Relaxed structures from a DFT study of gaseous Rh(C5Me5)(CO); name: carbonyl(pentamethylcyclopentadienyl)rhodium

They can include metastable forms and fragments. An ion may have rearranged or come apart. Learned potentials proposed many of the starting structures.

The neutral form of Rh(C5Me5)(CO) (11 C, 15 H, 1 O and 1 Rh atoms, singlet), relaxed in ωB97X-D3(BJ):
28
pbc="F F F"
Rh 1.613 0.269 -0.123
C -0.648 2.477 0.29
C -0.308 1.024 0.124
C -0.411 0.284 -1.136
C -0.772 0.871 -2.468
C -0.124 -1.054 -0.826
C -0.043 -2.208 -1.784
C 0.01 -1.189 0.63
C 0.245 -2.496 1.33
C -0.193 0.065 1.225
C -0.298 0.393 2.685
H -0.326 3.063 -0.582
H -0.163 2.9 1.181
H -1.739 2.605 0.402
H -0.358 1.883 -2.585
H -1.868 0.942 -2.584
H -0.387 0.258 -3.295
H -0.963 -2.817 -1.746
H 0.798 -2.875 -1.542
H 0.09 -1.862 -2.819
H -0.676 -3.104 1.349
H 0.569 -2.343 2.369
H 1.017 -3.093 0.822
H 0.147 1.374 2.907
H -1.353 0.423 3.009
H 0.221 -0.354 3.302
C 2.646 1.799 -0.081
O 3.276 2.765 -0.053

The cation of Rh(C5Me5)(CO) (11 C, 15 H, 1 O and 1 Rh atoms, charge +1, doublet), relaxed in ωB97X-D3(BJ):
28
pbc="F F F"
Rh 1.304 0.464 -0.754
C 0.345 -2.747 -0.444
C 0.033 -1.303 -0.212
C 0.404 -0.522 0.922
C 1.104 -1.009 2.151
C -0.172 0.827 0.754
C -0.142 1.908 1.786
C -0.888 0.848 -0.48
C -1.681 1.989 -1.033
C -0.661 -0.424 -1.122
C -1.182 -0.816 -2.471
H 1.228 -3.068 0.125
H 0.521 -2.959 -1.507
H -0.507 -3.367 -0.12
H 1.789 -1.836 1.926
H 0.356 -1.375 2.874
H 1.673 -0.207 2.641
H -0.989 1.772 2.48
H -0.234 2.904 1.333
H 0.781 1.879 2.381
H -2.743 1.87 -0.758
H -1.628 2.029 -2.129
H -1.338 2.953 -0.633
H -0.549 -1.579 -2.944
H -2.194 -1.24 -2.369
H -1.252 0.048 -3.146
C 2.883 1.255 0.082
O 3.741 1.704 0.666

The anion of Rh(C5Me5)(CO) (11 C, 15 H, 1 O and 1 Rh atoms, charge -1, doublet), relaxed in ωB97X-D3(BJ):
28
pbc="F F F"
Rh 1.663 0.32 -0.118
C -0.889 2.475 0.308
C -0.495 1.034 0.14
C -0.454 0.317 -1.105
C -0.782 0.885 -2.458
C -0.106 -1.032 -0.813
C -0.01 -2.162 -1.801
C 0.022 -1.164 0.619
C 0.273 -2.452 1.354
C -0.248 0.104 1.208
C -0.325 0.411 2.677
H -0.57 3.076 -0.557
H -0.413 2.915 1.198
H -1.984 2.599 0.417
H -0.469 1.937 -2.534
H -1.868 0.843 -2.675
H -0.262 0.336 -3.258
H -0.967 -2.711 -1.9
H 0.757 -2.893 -1.501
H 0.267 -1.795 -2.801
H -0.66 -3.026 1.518
H 0.728 -2.268 2.339
H 0.964 -3.104 0.795
H 0.012 1.438 2.888
H -1.357 0.312 3.069
H 0.318 -0.265 3.261
C 3.001 1.53 -0.133
O 3.853 2.343 -0.139
